Relaxed crystal structures

BiAl3Te6 (P63/mcm), relaxed in r2SCAN+rVV10:
{"group": "P6_3/mcm", "cell": {"a": 6.935, "c": 14.724}, "sites": [["Bi", "2a", 0, 0, 0.25], ["Al", "2b", 0, 0, 0], ["Al", "4d", "1/3", "2/3", 0], ["Te", "12k", 0.3385, 0, 0.1075]]}

BiAl3Te6 (P-1), relaxed in r2SCAN+rVV10:
{"group": "P-1", "cell": {"a": 7.75, "b": 12.436, "c": 7.107, "alpha": 94.09, "beta": 90.79, "gamma": 95.58}, "sites": [["Bi", "1f", 0.5, 0, 0.5], ["Bi", "1g", 0, 0.5, 0.5], ["Al", "2i", 0.1831, 0.0245, 0.8988], ["Al", "2i", 0.1825, 0.3467, 0.8605], ["Al", "2i", 0.1711, 0.6823, 0.9024], ["Te", "2i", 0.1295, 0.023, 0.2591], ["Te", "2i", 0.1509, 0.328, 0.2263], ["Te", "2i", 0.1357, 0.6984, 0.2727], ["Te", "2i", 0.6555, 0.4736, 0.2529], ["Te", "2i", 0.6387, 0.1406, 0.1931], ["Te", "2i", 0.6257, 0.8128, 0.2375]]}

YAl3Te6 (P2/m), no spin, relaxed in r2SCAN+rVV10:
{"group": "P2/m", "cell": {"a": 7.056, "b": 12.416, "c": 7.567, "beta": 92.21}, "sites": [["Y", "1a", 0, 0, 0], ["Y", "1f", 0, 0.5, 0.5], ["Al", "2m", 0.3763, 0, 0.6805], ["Al", "4o", 0.38, 0.3341, 0.6762], ["Te", "2m", 0.2589, 0, 0.3481], ["Te", "2n", 0.244, 0.5, 0.8491], ["Te", "4o", 0.2503, 0.3217, 0.3475], ["Te", "4o", 0.2581, 0.1682, 0.8575]]}

Al2Te3 (Cc), no spin, relaxed in r2SCAN+rVV10:
{"group": "Cc", "cell": {"a": 12.698, "b": 7.298, "c": 7.998, "beta": 120.52}, "sites": [["Al", "4a", 0.333, 0.0654, 0], ["Al", "4a", 0.6724, 0.0948, 0.0081], ["Te", "4a", 0.1238, 0.0855, 0.3611], ["Te", "4a", 0.4704, 0.1035, 0.3854], ["Te", "4a", 0.8092, 0.0823, 0.3934]]}

BiAl3Te6 (P1), relaxed in r2SCAN+rVV10:
{"group": "P1", "cell": {"a": 7.417, "b": 7.397, "c": 41.431, "alpha": 89.92, "beta": 90.89, "gamma": 119.91}, "sites": [["Te", "1a", 0.6667, 0, 0], ["Te", "1a", 0.0002, 0.6729, 0.0004], ["Te", "1a", 0.3274, 0.3335, 0.0002], ["Bi", "1a", 0.003, 0.0049, 0.0433], ["Bi", "1a", 0.3371, 0.6717, 0.0414], ["Bi", "1a", 0.6693, 0.3375, 0.0418], ["Te", "1a", 0.3426, 0.0078, 0.0981], ["Te", "1a", 0.0096, 0.3433, 0.0985], ["Te", "1a", 0.6755, 0.6754, 0.0986], ["Bi", "1a", 0.6989, 0.0118, 0.1449], ["Bi", "1a", 0.0161, 0.6939, 0.1452], ["Bi", "1a", 0.3339, 0.3277, 0.1448], ["Te", "1a", 0.0204, 0.015, 0.1906], ["Te", "1a", 0.3523, 0.6781, 0.189], ["Te", "1a", 0.6879, 0.3502, 0.1896], ["Al", "1a", 0.3491, 0.7035, 0.2523], ["Al", "1a", 0.6697, 0.3407, 0.2532], ["Te", "1a", 0.3386, 0.0223, 0.2733], ["Te", "1a", 0.0204, 0.3469, 0.2708], ["Te", "1a", 0.6955, 0.702, 0.27], ["Al", "1a", 0.0046, 0.3651, 0.3354], ["Al", "1a", 0.6794, 0.6758, 0.3344], ["Te", "1a", 0.0238, 0.0255, 0.3527], ["Te", "1a", 0.354, 0.7055, 0.3537], ["Te", "1a", 0.6783, 0.3544, 0.357], ["Al", "1a", 0.0077, 0.0304, 0.417], ["Al", "1a", 0.3343, 0.665, 0.4183], ["Te", "1a", 0.3524, 0.024, 0.4352], ["Te", "1a", 0.009, 0.35, 0.4402], ["Te", "1a", 0.6838, 0.6749, 0.4367], ["Al", "1a", 0.3372, 0.0034, 0.4996], ["Al", "1a", 0.664, 0.6955, 0.5012], ["Te", "1a", 0.0136, 0.0346, 0.5195], ["Te", "1a", 0.3388, 0.6853, 0.5231], ["Te", "1a", 0.6817, 0.3539, 0.518], ["Al", "1a", -0.0063, -0.0074, 0.5841], ["Al", "1a", 0.6667, 0.3577, 0.5824], ["Te", "1a", 0.3431, 0.0025, 0.6023], ["Te", "1a", 0.0113, 0.3515, 0.6008], ["Te", "1a", 0.6682, 0.6772, 0.6058], ["Al", "1a", 0.3232, 0.0238, 0.6669], ["Al", "1a", -0.0036, 0.3319, 0.6652], ["Te", "1a", -0.0022, 0.0136, 0.6887], ["Te", "1a", 0.3408, 0.6824, 0.6837], ["Te", "1a", 0.6727, 0.3635, 0.6849], ["Al", "1a", 0.3261, 0.6857, 0.7482], ["Al", "1a", 0.6524, 0.3207, 0.7494], ["Te", "1a", 0.328, 0.006, 0.7715], ["Te", "1a", 0.0012, 0.3302, 0.7677], ["Te", "1a", 0.6697, 0.678, 0.7667], ["Al", "1a", -0.0197, 0.3516, 0.8322], ["Al", "1a", 0.6554, 0.6599, 0.8313], ["Te", "1a", 0.0001, 0.0121, 0.8488], ["Te", "1a", 0.3301, 0.6918, 0.8498], ["Te", "1a", 0.6599, 0.3443, 0.8558], ["Al", "1a", -0.0148, -0.0004, 0.9134], ["Al", "1a", 0.3224, 0.6635, 0.9142], ["Te", "1a", 0.3203, -0.0016, 0.9348], ["Te", "1a", -0.0101, 0.3338, 0.9353], ["Te", "1a", 0.6583, 0.6675, 0.9356]]}

BiAl3Te6 (P-1), relaxed in r2SCAN+rVV10:
{"group": "P-1", "cell": {"a": 7.435, "b": 7.452, "c": 27.989, "alpha": 94.85, "beta": 88.42, "gamma": 119.89}, "sites": [["Bi", "1a", 0, 0, 0], ["Bi", "2i", 0.3505, 0.7021, 0.0001], ["Bi", "1g", 0, 0.5, 0.5], ["Te", "2i", 0.3378, 0.0249, 0.0683], ["Te", "2i", 0.0109, 0.3628, 0.0658], ["Te", "2i", 0.6713, 0.6833, 0.0655], ["Al", "2i", -0.0197, 0.3716, 0.1592], ["Al", "2i", 0.6665, 0.7461, 0.1585], ["Te", "2i", 0.6618, 0.0707, 0.194], ["Te", "2i", 0.0077, 0.7404, 0.1852], ["Te", "2i", 0.3364, 0.3964, 0.1857], ["Al", "2i", -0.0056, 0.75, 0.2804], ["Al", "2i", 0.3149, 0.4436, 0.2806], ["Te", "2i", 0.3357, 0.1144, 0.3068], ["Te", "2i", 0.0024, 0.4536, 0.3183], ["Te", "2i", 0.6672, 0.79, 0.308], ["Al", "2i", 0.3242, 0.1337, 0.4014], ["Al", "2i", 0.6616, 0.7968, 0.4026], ["Te", "2i", 0.6471, 0.1296, 0.4357], ["Te", "2i", -0.0014, 0.8324, 0.4385], ["Te", "2i", 0.3482, 0.479, 0.4381]]}

BiAl3Te6 (P-1), relaxed in r2SCAN+rVV10:
{"group": "P-1", "cell": {"a": 7.354, "b": 12.908, "c": 21.885, "alpha": 84.49, "beta": 80.52, "gamma": 90.01}, "sites": [["Bi", "2i", 0.261, 0.9096, 0.489], ["Bi", "2i", 0.2528, 0.2476, 0.5179], ["Bi", "2i", 0.2596, 0.5937, 0.4893], ["Al", "2i", 0.6876, 0.8364, 0.9642], ["Al", "2i", 0.7008, 0.5197, 0.9538], ["Al", "2i", 0.2005, -0.0039, 0.9529], ["Al", "2i", 0.1887, 0.6757, 0.9637], ["Al", "2i", 0.008, 0.9426, 0.2879], ["Al", "2i", 0.0197, 0.2833, 0.2991], ["Al", "2i", 0.0075, 0.6263, 0.2866], ["Al", "2i", 0.5299, 0.1122, 0.2955], ["Al", "2i", 0.5293, 0.456, 0.296], ["Te", "2i", 0.1356, 0.9835, 0.0777], ["Te", "2i", 0.1106, 0.3082, 0.0932], ["Te", "2i", 0.1286, 0.6431, 0.0821], ["Te", "2i", 0.61, 0.1612, 0.0935], ["Te", "2i", 0.634, 0.4908, 0.0783], ["Te", "2i", 0.6295, 0.8291, 0.0826], ["Te", "2i", 0.6961, 0.9564, 0.2487], ["Te", "2i", 0.7088, 0.2919, 0.2504], ["Te", "2i", 0.6952, 0.6257, 0.2479], ["Te", "2i", 0.209, 0.124, 0.2511], ["Te", "2i", 0.2113, 0.457, 0.2497], ["Te", "2i", 0.2091, 0.7913, 0.2477], ["Te", "2i", 0.9508, 0.9414, 0.4114], ["Te", "2i", 0.9679, 0.2629, 0.42], ["Te", "2i", 0.9517, 0.5875, 0.4105], ["Te", "2i", 0.4575, 0.1038, 0.4178], ["Te", "2i", 0.4574, 0.4232, 0.418], ["Te", "2i", 0.4573, 0.766, 0.3994]]}

BiAl3Te6 (P-31c), relaxed in r2SCAN+rVV10:
{"group": "P-31c", "cell": {"a": 12.291, "c": 6.619}, "sites": [["Bi", "2c", "1/3", "2/3", 0.25], ["Al", "6h", 0.5073, 0.4927, 0.25], ["Te", "12i", 0.1248, 0.4352, 0.0123]]}

BiAl3Te6 (P-1), relaxed in r2SCAN+rVV10:
{"group": "P-1", "cell": {"a": 12.219, "b": 12.303, "c": 6.626, "alpha": 77.46, "beta": 77.61, "gamma": 46.32}, "sites": [["Bi", "2i", -0.0592, 0.2394, 0.9026], ["Al", "2i", 0.3453, 0.8294, 0.8973], ["Al", "2i", 0.3196, 0.8467, 0.395], ["Al", "2i", 0.0083, 0.5069, 0.7461], ["Te", "2i", 0.1067, 0.9379, 0.7156], ["Te", "2i", 0.5421, 0.7496, 0.5809], ["Te", "2i", 0.2573, 0.0535, 0.0838], ["Te", "2i", 0.3756, 0.6392, 0.216], ["Te", "2i", 0.1284, 0.2717, 0.5534], ["Te", "2i", 0.7975, 0.5486, 0.0401]]}

BiAl3Te6 (C2), relaxed in r2SCAN+rVV10:
{"group": "C2", "cell": {"a": 21.875, "b": 8.156, "c": 8.293, "beta": 111.96}, "sites": [["Bi", "4c", 0.0777, 0, 0.0807], ["Al", "2a", 0, 0.5003, 0], ["Al", "2b", 0, 0.0058, 0.5], ["Al", "4c", 0.1663, 0.4894, 0.1944], ["Al", "4c", 0.1675, 0.9858, 0.6466], ["Te", "4c", 0.0756, 0.3337, 0.2727], ["Te", "4c", 0.0771, 0.8132, 0.4048], ["Te", "4c", 0.0898, 0.1727, 0.7483], ["Te", "4c", 0.0899, 0.6559, 0.9179], ["Te", "4c", 0.2482, 0.2689, 0.1545], ["Te", "4c", 0.2494, 0.1898, 0.5812]]}

BiAl3Te6 (P1), relaxed in r2SCAN+rVV10:
{"group": "P1", "cell": {"a": 8.521, "b": 7.345, "c": 41.982, "alpha": 89.74, "beta": 89.88, "gamma": 90.05}, "sites": [["Te", "1a", 0, 0.667, 0], ["Te", "1a", 0.5003, 0.6675, 0.0003], ["Te", "1a", 0.2506, 0.1662, 0.0004], ["Te", "1a", 0.7492, 0.1663, 0.0005], ["Bi", "1a", -0.0004, -0.0008, 0.0427], ["Bi", "1a", 0.4993, -0.0034, 0.0429], ["Bi", "1a", 0.2476, 0.5008, 0.042], ["Bi", "1a", 0.7517, 0.5008, 0.0421], ["Te", "1a", -0.0005, 0.3312, 0.0929], ["Te", "1a", 0.4992, 0.3322, 0.0941], ["Te", "1a", 0.2472, 0.8323, 0.0926], ["Te", "1a", 0.7497, 0.8327, 0.0927], ["Bi", "1a", -0.0033, 0.6541, 0.1426], ["Bi", "1a", 0.4989, 0.6687, 0.1432], ["Bi", "1a", 0.2567, 0.1663, 0.1426], ["Bi", "1a", 0.7412, 0.1701, 0.1427], ["Te", "1a", -0.001, -0.007, 0.1849], ["Te", "1a", 0.4994, 0.0002, 0.1859], ["Te", "1a", 0.249, 0.4976, 0.1851], ["Te", "1a", 0.7444, 0.4991, 0.1855], ["Al", "1a", -0.0045, 0.0041, 0.251], ["Al", "1a", 0.2233, 0.4767, 0.2773], ["Te", "1a", -0.0423, 0.3457, 0.2601], ["Te", "1a", 0.4868, 0.3319, 0.2613], ["Te", "1a", 0.2651, 0.8353, 0.2625], ["Te", "1a", 0.7436, 0.8232, 0.2621], ["Al", "1a", 0.5142, 0.3442, 0.3217], ["Al", "1a", 0.2693, 0.8467, 0.325], ["Al", "1a", 0.7572, 0.8395, 0.323], ["Te", "1a", 0.0102, 0.017, 0.3454], ["Te", "1a", 0.5144, 0.0147, 0.3506], ["Te", "1a", 0.2505, 0.501, 0.3422], ["Te", "1a", 0.771, 0.4992, 0.3454], ["Al", "1a", -0.0078, -0.0181, 0.4096], ["Al", "1a", 0.7399, 0.517, 0.4091], ["Te", "1a", 0.0095, 0.3421, 0.4243], ["Te", "1a", 0.4891, 0.3375, 0.424], ["Te", "1a", 0.2589, 0.8427, 0.4249], ["Te", "1a", 0.7334, 0.8463, 0.4292], ["Al", "1a", -0.004, 0.3384, 0.4862], ["Al", "1a", 0.4878, 0.3468, 0.4841], ["Al", "1a", 0.2358, 0.8429, 0.485], ["Te", "1a", -0.0257, -0.0029, 0.5072], ["Te", "1a", 0.495, 0.0053, 0.5081], ["Te", "1a", 0.2411, 0.5109, 0.5127], ["Te", "1a", 0.7417, 0.5184, 0.507], ["Al", "1a", -0.0095, 0.026, 0.5702], ["Al", "1a", 0.4908, 0.0143, 0.571], ["Al", "1a", 0.7505, 0.4918, 0.5699], ["Te", "1a", -0.0019, 0.3474, 0.5932], ["Te", "1a", 0.4795, 0.3558, 0.5909], ["Te", "1a", 0.2389, 0.8351, 0.5914], ["Te", "1a", 0.7432, 0.8351, 0.5932], ["Al", "1a", 0.507, 0.3335, 0.6555], ["Al", "1a", 0.2556, 0.8683, 0.6558], ["Te", "1a", -0.0104, 0.0075, 0.6712], ["Te", "1a", 0.5171, 0.0011, 0.6741], ["Te", "1a", 0.237, 0.5071, 0.6704], ["Te", "1a", 0.7557, 0.5137, 0.6705], ["Al", "1a", 0.0097, 0.0014, 0.7312], ["Al", "1a", 0.248, 0.5069, 0.7325], ["Al", "1a", 0.7531, 0.5014, 0.7306], ["Te", "1a", 0.0017, 0.3342, 0.7584], ["Te", "1a", 0.5001, 0.3267, 0.7542], ["Te", "1a", 0.2708, 0.8463, 0.7538], ["Te", "1a", 0.7473, 0.8428, 0.7537], ["Al", "1a", 0.5012, 0.345, 0.8175], ["Al", "1a", 0.2536, 0.8306, 0.817], ["Al", "1a", 0.7531, 0.8307, 0.8165], ["Te", "1a", 0.003, 0.0097, 0.8369], ["Te", "1a", 0.5033, 0.0045, 0.8414], ["Te", "1a", 0.2374, 0.4916, 0.837], ["Te", "1a", 0.765, 0.4917, 0.8369], ["Al", "1a", 0.0018, -0.0257, 0.9022], ["Al", "1a", 0.2602, 0.5104, 0.9026], ["Al", "1a", 0.7419, 0.5102, 0.9024], ["Te", "1a", 0.0007, 0.3263, 0.9216], ["Te", "1a", 0.5008, 0.322, 0.9206], ["Te", "1a", 0.2646, 0.8433, 0.921], ["Te", "1a", 0.7383, 0.8429, 0.9209]]}

BiAl3Te6 (P622), relaxed in r2SCAN+rVV10:
{"group": "P622", "cell": {"a": 12.415, "c": 6.545}, "sites": [["Bi", "2c", "1/3", "2/3", 0], ["Al", "3f", 0.5, 0, 0], ["Al", "3g", 0.5, 0, 0.5], ["Te", "12n", 0.1276, 0.4391, 0.7502]]}

BiAl3Te6 (P21/c), relaxed in r2SCAN+rVV10:
{"group": "P2_1/c", "cell": {"a": 8.405, "b": 13.512, "c": 14.646, "beta": 122}, "sites": [["Bi", "4e", 0.2247, 0.0012, 0.3587], ["Al", "4e", 0.031, 0.7493, 0.7277], ["Al", "4e", 0.2817, 0.5026, 0.3966], ["Al", "4e", 0.4462, 0.2212, 0.5465], ["Te", "4e", 0.0243, 0.6266, 0.3658], ["Te", "4e", 0.0963, 0.1625, 0.4597], ["Te", "4e", 0.1661, 0.1194, 0.7384], ["Te", "4e", 0.3359, 0.6637, 0.7517], ["Te", "4e", 0.4177, 0.0877, 0.0839], ["Te", "4e", 0.4229, 0.6356, 0.0617]]}

YAl3Te6 (P21/c), no spin, relaxed in r2SCAN+rVV10:
{"group": "P2_1/c", "cell": {"a": 8.427, "b": 13.384, "c": 14.73, "beta": 122.74}, "sites": [["Y", "4e", 0.2183, 0.0017, 0.356], ["Al", "4e", 0.0282, 0.749, 0.7301], ["Al", "4e", 0.2809, 0.5021, 0.3952], ["Al", "4e", 0.4508, 0.215, 0.5429], ["Te", "4e", 0.0188, 0.6235, 0.3647], ["Te", "4e", 0.0966, 0.1624, 0.4572], ["Te", "4e", 0.1643, 0.1174, 0.7339], ["Te", "4e", 0.3311, 0.6617, 0.7529], ["Te", "4e", 0.4194, 0.092, 0.0809], ["Te", "4e", 0.4229, 0.63, 0.064]]}
